Relaxed structures from a DFT study of an O vacancy near the interface of SiO2 on Si(110)

They can include metastable forms and reference structures, such as a clean host or a free molecule. Learned potentials proposed many of the starting structures, and made any amorphous part.

A periodic cell (H12O145Si304, charge +1, net moment 1 μB), relaxed in HSE06:
461
Lattice="10.8886 11.5491 0 -10.8886 11.5491 0 -0.1241 0.8352 31.0585" pbc="T T T"
Si 1.494 4.085 0.521
Si -9.54 11.815 0.454
Si 1.503 15.617 0.524
Si -2.961 6.057 0.635
Si -8.258 9.851 0.646
Si 1.49 11.836 0.631
Si 7.918 13.696 0.618
Si 2.791 17.601 0.637
Si 1.319 19.442 0.626
Si 2.846 6.018 0.717
Si 1.426 7.873 0.684
Si 2.713 9.843 0.737
Si -8.08 13.688 0.699
Si -2.989 13.682 0.66
Si -2.947 17.584 0.681
Si -2.841 9.895 0.798
Si 8.05 9.863 0.843
Si -4.285 11.727 0.843
Si 6.657 11.718 0.797
Si 2.896 13.721 0.765
Si 6.643 15.657 0.844
Si -4.234 8.011 0.851
Si 6.691 7.993 0.914
Si -4.25 15.647 0.879
Si -0.019 0.282 2.442
Si -1.411 2.186 2.429
Si 0 4.101 2.421
Si -1.398 6.025 2.442
Si 0.015 15.634 2.434
Si -0.008 11.824 2.499
Si -1.405 13.724 2.45
Si -1.385 17.553 2.471
Si -0.028 7.938 2.55
Si -6.963 9.867 2.645
Si -1.368 9.886 2.613
Si -0.036 19.479 2.56
Si -1.354 21.437 2.613
Si 4.048 6.009 2.727
Si 3.992 9.863 2.709
Si 5.357 11.772 2.737
Si -6.917 13.699 2.741
Si 4.011 17.587 2.664
Si -5.558 7.984 2.752
Si 5.359 7.961 2.81
Si -5.59 11.767 2.753
Si 4.049 13.728 2.779
Si -5.552 15.614 2.784
Si 5.357 15.666 2.765
Si -2.731 6.034 4.444
Si 8.157 13.737 4.439
Si 1.262 4.108 4.462
Si 1.282 7.95 4.528
Si -2.736 9.883 4.543
Si -9.625 11.812 4.469
Si 1.28 11.81 4.507
Si -2.732 13.72 4.453
Si 1.277 15.65 4.468
Si -2.733 17.556 4.46
Si 2.632 17.575 4.548
Si 1.278 19.492 4.528
Si 2.627 6.024 4.572
Si -4.099 7.96 4.577
Si 6.821 7.951 4.613
Si -8.282 9.881 4.558
Si 2.626 9.88 4.588
Si 8.171 9.883 4.554
Si -4.107 11.797 4.564
Si 6.807 11.801 4.564
Si -8.284 13.732 4.602
Si 2.628 13.73 4.608
Si -4.094 15.634 4.59
Si 6.803 15.665 4.577
Si -0.057 0.263 6.427
Si -1.411 2.187 6.403
Si -0.062 4.116 6.413
Si -1.413 6.043 6.412
Si -6.854 9.886 6.447
Si -1.408 13.726 6.416
Si -0.054 15.653 6.417
Si -1.411 17.574 6.421
Si 4.042 17.579 6.446
Si 4.044 6.029 6.464
Si -5.485 7.959 6.478
Si -0.051 7.958 6.464
Si 5.413 7.955 6.501
Si -1.404 9.884 6.477
Si 4.046 9.884 6.474
Si -5.485 11.811 6.471
Si -0.05 11.807 6.451
Si 5.414 11.811 6.468
Si -6.853 13.736 6.475
Si 4.048 13.737 6.483
Si -5.478 15.654 6.489
Si 5.416 15.66 6.478
Si -0.058 19.498 6.463
Si -1.397 21.431 6.488
Si 1.323 4.118 8.339
Si -2.769 6.045 8.347
Si -9.56 11.815 8.349
Si 8.124 13.739 8.341
Si 1.326 15.661 8.343
Si 2.693 6.038 8.387
Si -4.132 7.966 8.405
Si 1.334 7.964 8.38
Si 6.762 7.962 8.427
Si -8.2 9.888 8.383
Si -2.769 9.888 8.391
Si 2.697 9.888 8.405
Si 8.12 9.887 8.398
Si -4.128 11.813 8.391
Si 1.333 11.812 8.372
Si 6.764 11.814 8.393
Si -8.204 13.741 8.39
Si -2.765 13.735 8.352
Si 2.691 13.739 8.396
Si -4.124 15.66 8.405
Si 6.767 15.665 8.395
Si -2.769 17.586 8.354
Si 2.691 17.584 8.372
Si 1.331 19.508 8.373
Si -1.39 2.194 10.258
Si -0.035 4.125 10.265
Si 4.054 6.046 10.314
Si -1.393 6.052 10.264
Si -5.479 7.971 10.335
Si -0.022 7.969 10.31
Si -6.841 9.892 10.318
Si -1.386 9.89 10.299
Si 4.052 9.893 10.34
Si -10.919 11.817 10.28
Si -5.482 11.816 10.313
Si -0.028 11.814 10.298
Si 5.41 11.818 10.318
Si -6.843 13.743 10.312
Si -1.39 13.739 10.271
Si 4.049 13.743 10.317
Si -5.48 15.666 10.326
Si -0.035 15.67 10.269
Si 5.41 15.669 10.315
Si -1.392 17.598 10.266
Si 4.051 17.594 10.298
Si -0.024 19.518 10.304
Si -1.386 21.44 10.302
Si 5.414 7.97 10.359
Si 1.331 4.135 12.192
Si -2.744 6.057 12.193
Si 2.7 6.054 12.232
Si 1.336 7.976 12.25
Si -2.73 9.895 12.227
Si 8.156 9.897 12.23
Si -9.56 11.815 12.214
Si -4.101 11.809 12.219
Si 1.328 11.812 12.234
Si 6.788 11.813 12.225
Si -8.212 13.748 12.22
Si -2.748 13.742 12.198
Si 2.675 13.745 12.224
Si 8.141 13.747 12.185
Si -4.1 15.675 12.232
Si 1.327 15.679 12.197
Si 6.786 15.677 12.222
Si -2.746 17.604 12.193
Si 2.693 17.601 12.214
Si 1.333 19.526 12.24
Si -4.104 7.984 12.258
Si 6.785 7.985 12.284
Si -8.193 9.899 12.251
Si 2.699 9.898 12.273
Si -1.358 2.201 14.08
Si -0.017 4.136 14.117
Si -1.383 6.069 14.111
Si 4.092 6.076 14.137
Si -5.464 11.826 14.134
Si 5.421 11.825 14.141
Si -6.809 13.74 14.105
Si -1.365 13.742 14.101
Si 4.07 13.735 14.113
Si -5.469 15.669 14.148
Si -0.028 15.676 14.12
Si 5.409 15.667 14.132
Si -1.386 17.614 14.104
Si 4.084 17.624 14.115
Si -0.02 23.371 14.145
Si -5.467 7.999 14.192
Si -0.01 7.981 14.19
Si 5.427 8 14.23
Si -6.845 9.908 14.2
Si -1.384 9.893 14.164
Si 4.043 9.906 14.226
Si -0.017 11.817 14.169
Si -0.02 19.529 14.176
Si -1.388 21.444 14.163
Si 1.482 4.126 15.943
Si 1.465 15.662 15.945
Si -2.81 6.062 15.975
Si 2.746 6.086 16.049
Si -2.801 9.913 16.048
Si 8.082 9.912 16.05
Si -4.097 11.86 16.044
Si 6.793 11.862 16.047
Si -8.1 13.733 16.046
Si -2.667 13.755 16.04
Si 8.216 13.758 16.006
Si 6.795 15.65 16.026
Si -2.804 17.613 15.973
Si 2.718 17.623 16.011
Si -8.216 9.908 16.147
Si -9.542 11.866 16.071
Si 1.332 11.852 16.115
Si 2.774 13.72 16.054
Si -4.088 15.652 16.052
Si 1.306 19.526 16.138
Si -4.178 7.998 16.177
Si 1.314 7.977 16.161
Si 6.714 7.992 16.228
Si 2.687 9.908 16.189
Si 0.186 4.207 17.833
Si -1.379 5.948 17.794
Si -1.367 17.505 17.783
Si -1.24 2.347 17.896
Si -1.233 13.894 17.943
Si 0.193 15.759 17.855
Si 4.045 17.534 17.939
Si -1.444 21.55 17.933
Si 4.067 5.997 17.999
Si -0.205 7.972 18.003
Si -1.468 9.975 17.96
Si -5.433 11.803 17.979
Si 5.481 11.821 18.002
Si -6.752 13.746 17.99
Si 4.133 13.745 17.989
Si -5.403 15.667 18.015
Si 5.474 15.665 17.979
Si -0.199 19.535 17.993
Si -0.02 23.399 17.998
Si -5.614 7.951 18.133
Si -6.907 9.988 18.137
Si -0.033 11.829 18.061
Si 5.312 7.961 18.238
Si 4.015 9.995 18.182
O -2.276 5.512 19.117
O 8.62 14.313 19.121
O -2.302 17.096 19.086
H -7.66 13.749 19.174
H 3.236 13.757 19.182
O -2.246 14.343 19.169
O 1.008 4.339 19.273
O 3.119 5.922 19.339
O -2.362 10.097 19.347
O 8.598 10.192 19.348
O -4.468 11.707 19.309
O 6.462 11.767 19.332
O 1.013 15.913 19.295
O 3.131 17.476 19.302
O -10.024 11.641 19.375
O 0.871 11.608 19.425
O -4.486 15.679 19.395
O 6.392 15.679 19.357
O -7.771 10.299 19.525
O -4.831 7.679 19.577
O 3.157 10.318 19.568
Si -2.917 4.138 19.686
O 6.082 7.747 19.713
Si -2.901 15.725 19.706
Si 1.907 5.316 20.202
Si -3.474 10.847 20.239
Si 7.498 10.945 20.245
Si 1.934 16.895 20.2
Si 0.3 7.918 20.284
Si -9.126 10.694 20.331
Si 0.309 19.491 20.274
Si 1.784 10.661 20.372
O 1.101 9.25 20.746
O 1.045 6.554 20.777
O 1.09 18.151 20.768
O 1.042 20.86 20.757
H -1.015 7.955 20.948
H -1.008 19.481 20.942
Si -4.821 8.195 21.1
O -4.255 9.708 21.08
O 6.784 9.812 21.143
Si 6.24 8.303 21.213
O -2.603 4.116 21.251
O -2.828 11.889 21.291
O 8.127 11.966 21.331
O -2.544 15.789 21.258
O 2.485 4.481 21.45
O 2.527 16.084 21.456
O -8.953 11.504 21.717
O -6.305 8.239 21.764
O 1.961 11.424 21.781
O 4.852 8.386 22.039
O -3.969 7.213 22.088
O -3.701 18.946 22.185
O 3.043 13.652 22.348
O -5.927 15.57 22.347
O -7.721 13.646 22.388
O 4.963 15.462 22.366
Si -7.513 15.245 22.511
Si 3.356 15.226 22.514
Si -2.164 4.627 22.695
Si -2.127 16.173 22.743
O -1.749 6.195 22.761
Si -3.216 12.386 22.777
Si 7.79 12.417 22.836
O -4.261 13.608 22.772
Si -8.774 12.551 22.93
O 6.608 13.496 22.906
O -1.608 17.714 22.913
Si 2.062 12.525 22.955
O -0.882 3.806 23.217
Si -2.836 7.293 23.259
O -0.94 15.231 23.263
O 0.776 1.778 23.417
Si -6.488 8.344 23.367
O -2.535 8.886 23.414
O 0.674 13.198 23.434
Si 6.091 14.94 23.411
Si -4.791 15.004 23.367
Si -2.649 18.846 23.413
O -3.943 11.189 23.547
O 9.126 12.91 23.547
O -3.506 4.349 23.583
Si 4.711 8.447 23.641
O -1.881 12.785 23.566
O -3.514 15.975 23.574
O -7.747 9.27 23.736
O 7.284 11.172 23.738
O -2.213 20.413 23.772
Si -0.604 2.394 23.947
O 2.956 4.076 24.04
O -5.128 8.947 24.015
O 3.518 9.431 24.013
Si -0.709 13.798 23.978
O 2.95 15.588 24.048
O 4.088 18.42 23.982
H 0.377 21.055 24.003
O 4.295 6.961 24.141
Si -3.719 9.734 24.165
O -8.232 11.756 24.234
O 2.691 11.85 24.298
O 6.101 8.988 24.378
Si 7.512 9.774 24.432
H 0.65 9.076 24.511
O 0.949 9.977 24.622
O -3.076 6.862 24.823
Si -8.527 10.249 24.757
O -5.526 14.865 24.815
O 0.763 21.499 24.758
Si 2.498 10.348 24.859
O 5.353 14.828 24.857
O -3.058 18.354 24.913
Si -6.981 15.358 25.332
Si 3.894 15.35 25.348
Si 3.597 18.248 25.518
O -0.723 2.614 25.554
Si 3.587 6.701 25.577
O 1.978 6.956 25.559
O -0.798 14.024 25.587
O 1.995 18.489 25.633
O -3.33 9.935 25.717
O -0.619 7.152 25.924
O -0.625 18.612 25.97
O -1.858 4.903 26.133
O 3.97 5.23 26.113
Si -2.11 6.498 26.073
O 7.91 10.306 26.087
O 4.002 16.789 26.084
Si -2.093 17.936 26.149
O -1.857 16.35 26.185
O -6.535 7.854 26.342
O -8.037 10.027 26.284
H -4.21 12.266 26.305
H 6.247 12.378 26.298
O -7.598 14.228 26.288
O 3.256 14.234 26.31
O 2.914 10.171 26.43
O 4.225 7.825 26.526
Si -1.427 3.472 26.732
Si 0.804 7.014 26.682
Si 0.806 18.49 26.715
Si -4.123 10.884 26.775
Si -1.44 14.904 26.78
Si 6.561 11.107 26.934
O 5.398 10.077 27.027
O -5.593 10.283 26.964
Si -6.824 9.277 27.053
Si 4.006 9.264 27.193
O -2.796 7.05 27.421
O 8.144 14.331 27.4
O -9.472 12.813 27.507
O -2.773 14.284 27.461
O -2.784 18.544 27.475
O 0.93 5.712 27.599
O 1.4 12.79 27.586
O 0.922 17.172 27.608
O 1.042 8.261 27.672
Si 8.907 10.654 27.66
O 9.938 11.87 27.73
Si -8.216 13.802 27.704
Si 2.663 13.778 27.73
O 0.97 19.701 27.761
O -0.422 3.595 27.994
O -0.407 15.048 28.016
O -3.387 10.817 28.209
O -1.304 20.897 28.245
O 7.494 11.154 28.263
O -1.004 11.966 28.355
O 2.16 3.573 28.49
O -1.181 9.373 28.506
Si -10.406 12.032 28.547
O 2.181 15.092 28.541
Si 0.808 4.454 28.581
O -7.05 8.885 28.607
O -7.149 12.993 28.606
O 3.792 12.986 28.584
Si 0.803 15.93 28.608
O -3.54 4.94 28.665
O -3.569 16.462 28.713
Si -3.513 6.538 28.771
O 3.842 8.942 28.756
Si 0.558 12.065 28.759
Si -3.463 14.867 28.807
Si 7.455 14.899 28.766
Si -3.52 18.053 28.827
Si 0.245 20.659 28.803
O 1.004 22.076 28.771
O -5.025 7.11 28.855
O 5.875 7.132 28.893
Si 0.379 9.129 28.854
O 1.131 10.559 28.925
Si -1.947 10.75 28.881
O -4.979 14.347 28.882
O 5.946 14.349 28.854
Si -6.165 7.975 29.619
Si 4.745 7.969 29.706
Si -6.109 13.56 29.705
Si 4.813 13.573 29.695
O -10.473 12.709 30.024
O 0.574 4.897 30.114
O -2.641 6.953 30.081
O -2.609 14.458 30.129
O 8.312 14.487 30.086
O 0.553 16.384 30.136
O -2.634 18.474 30.123
O 0.683 12.821 30.183
O 0.503 8.455 30.311
O 0.23 20.135 30.319
O 3.705 18.542 30.407
O 3.746 6.959 30.471
O -2.064 10.834 30.483
O 5.533 12.398 30.532
O -5.405 8.964 30.636
H -7.436 10.655 30.567
O -5.396 12.4 30.566
O 5.512 8.955 30.712
H 3.532 10.695 30.656
O -6.937 14.534 30.691
O 3.991 14.53 30.695
H -5.31 16.542 30.786
H 5.571 16.551 30.76

A periodic cell (H12O145Si304), relaxed in HSE06:
461
Lattice="10.8886 11.5491 0 -10.8886 11.5491 0 -0.1241 0.8352 31.0585" pbc="T T T"
Si 8.153 9.934 0.529
Si 1.529 4.099 0.556
Si -2.921 6.086 0.648
Si 1.519 11.863 0.64
Si -2.972 13.715 0.643
Si 7.945 13.712 0.636
Si 1.534 15.641 0.555
Si -2.922 17.628 0.647
Si 2.876 6.046 0.69
Si 1.454 7.903 0.684
Si 2.742 9.869 0.724
Si -9.331 11.877 0.713
Si 2.915 17.567 0.717
Si 1.511 19.419 0.738
Si 6.733 8.069 0.813
Si -8.133 9.864 0.758
Si -2.831 9.935 0.816
Si 6.674 11.737 0.779
Si -4.276 11.766 0.843
Si -7.949 13.77 0.799
Si 2.921 13.75 0.787
Si -4.2 8.035 0.87
Si -4.215 15.69 0.883
Si 6.692 15.683 0.871
Si -1.366 2.202 2.442
Si 0.039 4.122 2.447
Si -1.379 13.748 2.439
Si 0.037 15.663 2.442
Si 0.03 0.299 2.528
Si -1.358 6.045 2.456
Si 0.02 11.848 2.505
Si -1.355 17.589 2.452
Si -1.33 21.46 2.464
Si 0.004 7.964 2.555
Si -1.341 9.911 2.621
Si 0.009 19.507 2.552
Si 4.103 6.057 2.694
Si 5.432 8.007 2.748
Si -6.866 9.879 2.733
Si 4.024 9.881 2.697
Si 5.4 11.778 2.731
Si 4.11 17.571 2.727
Si -5.485 7.987 2.797
Si -5.528 11.802 2.789
Si 4.098 13.736 2.785
Si -6.808 13.767 2.814
Si -5.473 15.679 2.815
Si 5.433 15.655 2.808
Si 1.308 4.136 4.475
Si -2.681 6.042 4.465
Si 2.678 6.055 4.549
Si 1.314 7.969 4.529
Si 8.217 9.899 4.457
Si -9.582 11.826 4.531
Si 1.312 11.828 4.507
Si -2.688 13.747 4.457
Si 8.208 13.74 4.454
Si 1.309 15.666 4.47
Si -2.68 17.596 4.458
Si 1.307 19.515 4.535
Si -4.038 7.969 4.612
Si 6.855 7.978 4.583
Si -8.24 9.894 4.601
Si -2.691 9.901 4.562
Si 2.658 9.898 4.578
Si -4.051 11.822 4.588
Si 6.847 11.811 4.557
Si 2.665 13.745 4.606
Si -8.246 13.756 4.622
Si -4.029 15.677 4.614
Si 6.866 15.665 4.615
Si 2.663 17.591 4.557
Si -1.368 2.196 6.417
Si -0.02 4.129 6.423
Si -1.373 6.052 6.429
Si -1.372 13.744 6.419
Si -0.02 15.671 6.42
Si -1.371 17.597 6.424
Si -1.369 21.444 6.43
Si -0.021 0.271 6.465
Si 4.077 6.049 6.451
Si -5.451 7.968 6.495
Si -0.016 7.97 6.469
Si 5.447 7.975 6.476
Si -6.817 9.897 6.481
Si -1.365 9.898 6.491
Si 4.073 9.899 6.466
Si -5.453 11.826 6.481
Si -0.016 11.823 6.453
Si 5.447 11.82 6.46
Si 4.079 13.747 6.483
Si -6.819 13.753 6.491
Si -5.444 15.674 6.491
Si 5.445 15.672 6.489
Si 4.069 17.592 6.457
Si -0.02 19.517 6.47
Si 1.354 4.127 8.348
Si -2.741 13.747 8.348
Si 8.148 13.748 8.343
Si 1.353 15.671 8.346
Si -2.743 17.598 8.349
Si 2.721 6.049 8.376
Si -2.744 6.051 8.354
Si -4.106 7.972 8.42
Si 1.361 7.973 8.383
Si 6.785 7.973 8.406
Si -8.169 9.896 8.408
Si -2.746 9.896 8.396
Si 2.722 9.898 8.397
Si 8.147 9.895 8.357
Si -9.531 11.82 8.38
Si -4.103 11.823 8.401
Si 1.36 11.822 8.372
Si 6.79 11.822 8.386
Si -8.177 13.75 8.402
Si 2.718 13.747 8.395
Si -4.099 15.672 8.408
Si 6.789 15.673 8.407
Si 2.716 17.595 8.38
Si 1.358 19.521 8.385
Si -1.374 2.198 10.264
Si -0.017 4.128 10.267
Si -1.375 6.055 10.27
Si 4.072 6.051 10.305
Si -5.46 7.974 10.347
Si -0.006 7.974 10.306
Si 5.433 7.975 10.337
Si -6.82 9.896 10.34
Si -1.37 9.895 10.304
Si 4.07 9.897 10.331
Si -10.904 11.819 10.294
Si -5.464 11.821 10.32
Si -0.013 11.82 10.292
Si 5.43 11.82 10.309
Si -6.824 13.747 10.322
Si -1.375 13.745 10.268
Si 4.068 13.746 10.317
Si -5.463 15.672 10.322
Si -0.018 15.675 10.266
Si 5.426 15.673 10.322
Si -1.376 17.603 10.267
Si 4.069 17.599 10.307
Si -0.009 19.523 10.306
Si -1.372 21.443 10.28
Si 1.338 4.133 12.195
Si -2.735 6.055 12.194
Si 2.706 6.054 12.218
Si 1.345 7.977 12.245
Si -2.723 9.895 12.228
Si 8.166 9.895 12.213
Si -9.553 11.812 12.227
Si -4.092 11.81 12.226
Si 1.338 11.813 12.225
Si 6.798 11.811 12.219
Si -8.206 13.745 12.222
Si -2.741 13.743 12.19
Si 2.686 13.745 12.219
Si 8.149 13.745 12.184
Si -4.093 15.675 12.228
Si 1.337 15.68 12.194
Si 6.796 15.676 12.228
Si -2.736 17.604 12.193
Si 2.702 17.602 12.218
Si 1.341 19.526 12.247
Si -4.094 7.983 12.27
Si 6.795 7.984 12.264
Si -8.184 9.898 12.264
Si 2.708 9.899 12.258
Si -1.36 2.192 14.082
Si -0.021 4.125 14.113
Si -1.381 6.062 14.11
Si 4.088 6.071 14.123
Si -5.466 11.82 14.137
Si 5.426 11.821 14.133
Si -6.815 13.731 14.11
Si -1.362 13.74 14.089
Si 4.075 13.731 14.109
Si -5.476 15.662 14.134
Si -0.023 15.673 14.111
Si 5.413 15.663 14.135
Si -1.384 17.609 14.111
Si 4.086 17.619 14.122
Si -5.466 7.993 14.201
Si -0.013 7.976 14.179
Si 5.424 7.995 14.199
Si -6.846 9.901 14.214
Si -1.384 9.889 14.164
Si 4.045 9.902 14.21
Si -0.018 11.814 14.152
Si -0.017 19.525 14.18
Si -1.388 21.438 14.156
Si -0.02 23.362 14.152
Si 1.466 4.107 15.94
Si 1.463 15.654 15.937
Si -2.813 6.053 15.971
Si 2.719 6.069 16.02
Si -2.81 9.904 16.044
Si 8.079 9.903 16.043
Si -4.102 11.852 16.044
Si 6.789 11.853 16.044
Si -8.115 13.713 16.047
Si -2.676 13.748 16.019
Si 2.775 13.713 16.047
Si 8.215 13.748 16.009
Si -4.098 15.641 16.03
Si 6.793 15.641 16.032
Si -2.816 17.601 15.973
Si 2.714 17.617 16.015
Si 1.301 7.968 16.146
Si -9.56 11.847 16.089
Si 1.329 11.848 16.089
Si 1.295 19.516 16.149
Si -4.183 7.986 16.186
Si 6.704 7.986 16.188
Si -8.221 9.896 16.162
Si 2.672 9.899 16.16
Si 0.179 4.194 17.839
Si -1.385 5.935 17.789
Si 0.174 15.743 17.835
Si -1.391 17.484 17.794
Si -1.247 2.331 17.907
Si -1.252 13.882 17.919
Si 4.034 17.524 17.948
Si 4.036 5.974 17.957
Si -0.218 7.964 17.99
Si -1.477 9.969 17.951
Si -5.433 11.792 17.985
Si -0.046 11.824 18.023
Si 5.463 11.795 17.989
Si -6.763 13.728 17.985
Si 4.129 13.729 17.985
Si -5.426 15.652 17.979
Si 5.465 15.654 17.983
Si -0.224 19.512 17.995
Si -1.478 21.522 17.954
Si -0.043 23.373 18.023
Si -6.906 9.977 18.149
Si 3.988 9.979 18.148
Si -5.617 7.936 18.15
Si 5.274 7.937 18.159
O -2.293 5.505 19.104
O -2.271 14.313 19.144
O 8.603 14.307 19.117
O -2.292 17.053 19.115
H -7.665 13.742 19.173
H 3.226 13.739 19.173
O 0.997 4.335 19.277
O 3.112 5.9 19.313
O -2.353 10.11 19.347
O -4.469 11.701 19.316
O 6.423 11.708 19.324
O 0.997 15.886 19.27
O 3.105 17.463 19.3
O 8.541 10.127 19.353
O -10.03 11.615 19.384
O 0.86 11.615 19.381
O -4.51 15.666 19.355
O 6.379 15.672 19.361
O -7.764 10.299 19.533
O 3.128 10.302 19.53
O -4.833 7.665 19.591
O 6.061 7.676 19.601
Si -2.928 4.133 19.688
Si -2.933 15.685 19.701
Si 1.902 5.318 20.198
Si -3.47 10.846 20.248
Si 1.904 16.87 20.188
Si 0.284 7.921 20.271
Si -9.13 10.664 20.341
Si 1.762 10.667 20.337
Si 7.424 10.858 20.259
Si 0.282 19.465 20.276
O 1.061 9.268 20.721
O 1.056 20.814 20.723
O 1.047 6.568 20.755
O 1.049 18.113 20.758
H -1.033 7.937 20.931
H -1.032 19.477 20.945
Si -4.799 8.18 21.117
Si 6.102 8.191 21.127
O -4.24 9.695 21.08
O 6.66 9.705 21.093
O -2.602 4.12 21.244
O -2.835 11.886 21.309
O 8.049 11.892 21.331
O -2.65 15.689 21.265
O 2.485 16.047 21.436
O 2.469 4.507 21.462
O -8.965 11.45 21.733
O 1.93 11.456 21.726
O -6.273 8.217 21.799
O 4.635 8.229 21.819
O -3.92 7.203 22.083
O -3.909 18.765 22.094
O 4.925 15.493 22.347
O -7.842 13.638 22.352
O 3.045 13.643 22.371
O -5.983 15.503 22.382
Si -7.578 15.22 22.528
Si 3.328 15.225 22.51
Si -2.181 4.593 22.707
Si -2.215 16.126 22.736
O -1.723 6.152 22.786
Si -3.226 12.36 22.804
Si 7.675 12.363 22.832
O -4.322 13.535 22.814
O 6.572 13.533 22.846
O -1.743 17.681 22.832
Si -8.845 12.517 22.936
Si 2.043 12.513 22.939
O -0.951 3.712 23.24
O -0.981 15.23 23.236
Si -2.802 7.263 23.271
Si -2.815 18.806 23.302
O 0.671 1.677 23.417
Si -6.462 8.338 23.403
Si 4.456 8.331 23.425
O -2.486 8.855 23.442
O 0.661 13.209 23.417
Si -4.86 14.931 23.41
Si 6.055 14.957 23.388
O -2.475 20.39 23.497
O -3.549 4.375 23.565
O -3.911 11.134 23.566
O 7.027 11.138 23.627
O -1.9 12.793 23.591
O 9.005 12.825 23.592
O -3.574 15.895 23.608
O -7.673 9.316 23.771
O 3.219 9.281 23.782
Si -0.702 2.291 23.973
O 4.107 6.857 24.02
O -5.072 8.883 24.044
Si -0.718 13.812 23.971
O 2.91 15.614 24.033
O 4.044 18.432 24.017
O 2.878 4.016 24.059
O 5.829 8.901 24.082
Si -3.676 9.69 24.199
O 2.652 11.768 24.243
Si 7.237 9.69 24.263
O -8.239 11.787 24.252
H 0.392 9.168 24.631
O 0.792 10.037 24.631
H 0.388 20.734 24.6
O 0.785 21.604 24.63
O -3.061 6.844 24.835
Si -8.51 10.275 24.769
Si 2.386 10.258 24.764
O -5.618 14.773 24.845
O 5.316 14.87 24.836
O -3.11 18.371 24.856
Si 3.856 15.372 25.332
Si -7.069 15.301 25.36
Si 3.586 6.672 25.546
O -0.768 2.551 25.581
O 1.986 6.944 25.642
O -0.779 14.073 25.577
Si 3.557 18.277 25.557
O 1.967 18.588 25.707
O -3.305 9.913 25.753
O 7.62 9.897 25.821
O -0.605 7.155 25.932
O -0.637 18.663 25.901
O -1.835 4.891 26.124
O 3.951 5.195 26.095
Si -2.087 6.484 26.08
O -1.866 16.403 26.12
O 3.926 16.801 26.098
Si -2.116 17.996 26.08
O -8.021 10.035 26.301
O 2.883 10.023 26.292
H -4.207 12.253 26.276
O -7.743 14.198 26.322
O 3.224 14.245 26.282
O 4.344 7.812 26.392
O -6.526 7.855 26.375
H 6.769 12.223 26.428
Si -1.433 3.457 26.745
Si 0.8 7.036 26.733
Si -1.435 14.979 26.747
Si -4.112 10.885 26.783
Si 0.739 18.63 26.756
Si 6.81 10.835 26.885
O 5.326 10.242 26.97
O -5.575 10.277 26.995
Si -6.816 9.282 27.079
Si 4.077 9.258 27.07
O -2.762 7.049 27.43
O -2.75 14.323 27.434
O 8.131 14.356 27.421
O -2.756 18.561 27.448
O 1.371 12.867 27.605
O 0.882 5.774 27.708
O 1.014 8.312 27.683
O -9.64 12.837 27.701
Si 2.639 13.853 27.721
O 0.867 17.379 27.743
O 0.801 19.938 27.686
Si -8.33 13.793 27.767
O -0.434 3.62 28.009
O -0.408 15.178 27.985
O -3.385 10.871 28.223
O 7.44 10.768 28.374
O -1.008 12.026 28.384
O 2.139 3.614 28.522
O -1.185 9.427 28.529
O 2.172 15.211 28.474
Si 0.779 4.474 28.633
O -7.042 8.885 28.636
O 3.855 8.889 28.633
O -7.204 13.019 28.641
O 3.748 13.074 28.605
Si 0.794 16.041 28.618
O -3.512 4.968 28.709
O 9.737 11.99 28.747
O -3.587 16.474 28.684
Si -3.476 6.563 28.788
Si 0.557 12.12 28.777
O -4.977 14.329 28.839
Si -3.468 14.882 28.775
Si 7.459 14.923 28.784
Si -3.493 18.066 28.791
O -4.983 7.15 28.869
Si 0.378 9.183 28.866
O 1.131 10.614 28.933
Si -1.946 10.806 28.9
Si -10.43 12.109 28.915
O 5.939 14.412 28.875
O -4.983 18.69 28.878
O -1.298 20.96 28.947
Si 0.3 20.72 28.989
O 1.045 22.156 29.037
Si 8.769 10.773 29.274
Si -6.133 7.99 29.643
Si 4.749 7.984 29.638
Si -6.116 13.587 29.695
Si 4.8 13.631 29.693
O -2.601 6.987 30.097
O -2.619 14.481 30.106
O 8.316 14.499 30.103
O -2.599 18.448 30.098
O 0.558 4.868 30.184
O 0.694 12.869 30.206
O 0.574 16.398 30.179
O 0.508 8.508 30.323
O -10.192 12.896 30.303
O 3.751 6.985 30.43
O 3.774 18.532 30.447
O 0.616 19.956 30.365
O -2.059 10.885 30.502
O 5.512 12.458 30.542
H 3.55 10.712 30.634
O -5.396 12.438 30.575
O -5.381 8.986 30.664
O 5.493 8.98 30.661
H -7.333 10.709 30.663
O -6.887 14.59 30.703
O 3.993 14.598 30.703
H -5.301 16.583 30.813
H 5.602 16.57 30.805
